Relaxed structures from a DFT study of HexSH adsorbed on bare α-MoO3(010)

They can include metastable forms and reference structures, such as a clean host or a free molecule. Learned potentials proposed many of the starting structures, and made any amorphous part.

A slab (C6H14Mo18O54S), relaxed in r2SCAN+rVV10 with the first 27 atoms held:
93
Lattice="11.0355 0 0 0 11.7096 0 0 0 30" pbc="T T F"
O 2.753 3.767 5
O 6.432 3.767 5
O 10.111 3.767 5
O 2.753 7.671 5
O 6.432 7.671 5
O 10.111 7.671 5
O 2.753 11.574 5
O 6.432 11.574 5
O 10.111 11.574 5
Mo 2.754 3.602 6.657
Mo 6.432 3.602 6.657
Mo 10.111 3.602 6.657
Mo 2.754 7.505 6.657
Mo 6.432 7.505 6.657
Mo 10.111 7.505 6.657
Mo 2.754 11.409 6.657
Mo 6.432 11.409 6.657
Mo 10.111 11.409 6.657
O 2.754 1.868 6.876
O 6.432 1.868 6.876
O 10.111 1.868 6.876
O 2.754 5.771 6.876
O 6.432 5.771 6.876
O 10.111 5.771 6.876
O 2.754 9.674 6.876
O 6.432 9.674 6.876
O 10.111 9.674 6.876
O 4.591 -0.001 7.193
O 8.273 0.001 7.196
O 0.915 3.895 7.195
O 4.593 3.897 7.196
O 8.273 3.895 7.195
O 0.915 7.803 7.191
O 4.593 7.802 7.192
O 8.271 7.806 7.188
O 0.914 11.708 7.199
O 10.107 0.001 9.035
O 2.759 3.896 9.038
O 6.433 3.9 9.025
O 10.111 3.893 9.044
O 2.754 7.797 9.027
O 6.431 7.799 9.024
O 10.112 7.801 9.023
O 2.754 11.706 9.032
O 6.431 11.704 9.004
O 0.911 5.926 9.33
O 4.593 5.929 9.341
O 8.275 5.94 9.302
O 0.914 9.827 9.334
O 4.593 9.827 9.322
O 8.271 9.828 9.323
O 0.917 2.024 9.379
O 4.597 2.025 9.37
O 8.26 2.029 9.389
Mo 0.913 0.284 9.572
Mo 4.595 0.284 9.557
Mo 8.264 0.288 9.56
Mo 0.92 4.193 9.581
Mo 4.598 4.194 9.571
Mo 8.274 4.21 9.559
Mo 0.914 8.092 9.561
Mo 4.593 8.094 9.561
Mo 8.272 8.095 9.555
O 0.91 0.088 11.228
O 4.623 0.079 11.211
O 8.22 0.07 11.216
O 4.615 4.044 11.233
O 0.95 4.069 11.241
O 8.253 4.104 11.222
O 0.912 7.932 11.22
O 4.595 7.944 11.221
O 8.274 7.933 11.215
H 3.036 2.166 12.473
H 7.611 2.069 12.661
H 9.916 0.66 13.102
S 9.958 2.003 13.117
H 5.498 2.079 13.132
H 2.735 0.609 13.246
C 2.791 1.685 13.425
C 8.213 2.269 13.547
H 1.8 2.029 13.722
H 8.146 3.341 13.745
H 5.244 0.5 13.845
C 5.242 1.573 14.07
H 7.751 0.401 14.495
C 3.841 2.009 14.478
C 7.718 1.469 14.739
H 3.846 3.087 14.673
C 6.294 1.867 15.134
H 3.572 1.528 15.425
H 6.277 2.936 15.377
H 8.396 1.622 15.582
H 6.024 1.341 16.056

A slab (C6H14Mo18O54S), relaxed in r2SCAN+rVV10 with the first 27 atoms held:
93
Lattice="11.0355 0 0 0 11.7096 0 0 0 30" pbc="T T F"
O 2.753 3.767 5
O 6.432 3.767 5
O 10.111 3.767 5
O 2.753 7.671 5
O 6.432 7.671 5
O 10.111 7.671 5
O 2.753 11.574 5
O 6.432 11.574 5
O 10.111 11.574 5
Mo 2.754 3.602 6.657
Mo 6.432 3.602 6.657
Mo 10.111 3.602 6.657
Mo 2.754 7.505 6.657
Mo 6.432 7.505 6.657
Mo 10.111 7.505 6.657
Mo 2.754 11.409 6.657
Mo 6.432 11.409 6.657
Mo 10.111 11.409 6.657
O 2.754 1.868 6.876
O 6.432 1.868 6.876
O 10.111 1.868 6.876
O 2.754 5.771 6.876
O 6.432 5.771 6.876
O 10.111 5.771 6.876
O 2.754 9.674 6.876
O 6.432 9.674 6.876
O 10.111 9.674 6.876
O 4.593 0 7.193
O 0.916 3.9 7.195
O 4.592 3.897 7.193
O 8.272 3.9 7.191
O 0.912 7.803 7.198
O 4.592 7.805 7.186
O 8.273 7.804 7.197
O 0.913 11.706 7.199
O 8.273 11.702 7.195
O 2.756 3.896 9.042
O 6.432 3.894 9.023
O 10.113 3.897 9.025
O 2.752 7.799 9.018
O 6.427 7.801 9.012
O 10.109 7.803 9.05
O 2.757 11.708 9.017
O 6.429 11.706 9.021
O 10.112 11.699 9.054
O 0.91 2.028 9.34
O 8.277 2.024 9.321
O 0.915 5.927 9.343
O 4.593 5.934 9.316
O 8.27 5.922 9.332
O 4.59 9.832 9.33
O 4.592 2.029 9.373
O 0.921 9.832 9.355
O 8.265 9.833 9.38
Mo 0.92 0.293 9.561
Mo 4.593 0.289 9.565
Mo 8.265 0.291 9.573
Mo 0.915 4.193 9.568
Mo 4.599 4.202 9.565
Mo 8.274 4.188 9.559
Mo 0.915 8.096 9.569
Mo 4.59 8.098 9.554
Mo 8.262 8.092 9.571
O 0.978 0.137 11.223
O 4.595 0.094 11.221
O 8.209 0.172 11.234
O 0.901 4.029 11.228
O 8.274 4.022 11.218
O 4.625 4.078 11.226
O 0.953 7.92 11.227
O 4.591 7.933 11.213
O 8.203 7.886 11.222
H 2.805 2.171 12.375
H 0.428 10.066 12.922
S 10.154 9.788 13.011
H 4.35 2.228 13.223
H 9.831 0.442 13.3
C 3.269 2.236 13.364
H 0.824 1.081 13.46
H 3.111 0.138 13.799
H 2.992 3.206 13.785
C 9.662 11.281 13.934
H 8.582 11.174 14.041
C 2.805 1.09 14.249
C 1.295 1.077 14.448
H 1.25 10.671 14.843
H 0.977 2.005 14.939
H 3.305 1.142 15.222
C 10.326 11.436 15.297
C 0.808 11.587 15.252
H 9.887 0.614 15.769
H 10.06 10.579 15.922
H 1.185 11.659 16.278

A slab (C6H14Mo18O54S), relaxed in r2SCAN+rVV10 with the first 27 atoms held:
93
Lattice="11.0355 0 0 0 11.7096 0 0 0 30" pbc="T T F"
O 2.753 3.767 5
O 6.432 3.767 5
O 10.111 3.767 5
O 2.753 7.671 5
O 6.432 7.671 5
O 10.111 7.671 5
O 2.753 11.574 5
O 6.432 11.574 5
O 10.111 11.574 5
Mo 2.754 3.602 6.657
Mo 6.432 3.602 6.657
Mo 10.111 3.602 6.657
Mo 2.754 7.505 6.657
Mo 6.432 7.505 6.657
Mo 10.111 7.505 6.657
Mo 2.754 11.409 6.657
Mo 6.432 11.409 6.657
Mo 10.111 11.409 6.657
O 2.754 1.868 6.876
O 6.432 1.868 6.876
O 10.111 1.868 6.876
O 2.754 5.771 6.876
O 6.432 5.771 6.876
O 10.111 5.771 6.876
O 2.754 9.674 6.876
O 6.432 9.674 6.876
O 10.111 9.674 6.876
O 0.913 3.897 7.192
O 4.593 3.901 7.189
O 8.273 3.899 7.195
O 0.917 7.808 7.197
O 4.591 7.805 7.197
O 8.271 7.804 7.187
O 0.918 11.703 7.204
O 4.589 11.703 7.198
O 8.272 11.708 7.189
O 2.756 3.894 9.02
O 6.431 3.896 9.02
O 10.108 3.895 9.046
O 2.756 7.806 9.043
O 6.436 7.802 9.02
O 10.106 7.8 9.008
O 6.438 11.706 9.012
O 10.106 11.708 9.014
O 2.752 11.7 9.079
O 0.916 2.03 9.348
O 4.591 2.025 9.322
O 0.914 5.924 9.298
O 4.593 5.926 9.335
O 8.272 5.931 9.33
O 8.273 9.835 9.333
O 8.271 2.03 9.354
O 0.903 9.83 9.388
O 4.602 9.836 9.378
Mo 0.906 0.295 9.576
Mo 4.603 0.295 9.578
Mo 8.271 0.293 9.56
Mo 0.918 4.197 9.56
Mo 4.593 4.192 9.558
Mo 8.266 4.199 9.565
Mo 0.91 8.088 9.558
Mo 4.598 8.097 9.572
Mo 8.273 8.1 9.555
O 8.269 0.114 11.219
O 0.815 0.153 11.235
O 4.697 0.176 11.236
O 4.592 4.025 11.217
O 0.952 4.074 11.222
O 8.227 4.053 11.225
O 0.864 7.857 11.208
O 4.641 7.9 11.226
O 8.285 7.936 11.215
H 10.212 2.013 12.234
S 2.671 10.105 12.755
H 0.407 9.573 13.072
H 10.098 11.328 13.237
C 10.255 2.388 13.261
H 9.805 3.382 13.266
H 0.272 2.5 13.521
H 3.648 9.555 13.495
C 1.263 9.498 13.743
H 8.476 1.376 13.909
H 1.421 8.437 13.932
H 1.196 0.516 14.149
C 10.121 0.037 14.249
C 9.527 1.443 14.207
C 0.505 11.696 14.81
H 9.476 11.105 14.861
C 1.022 10.277 15.03
H 9.534 1.863 15.219
H 0.293 9.715 15.627
H 1.949 10.3 15.611
H 0.522 0.519 15.767
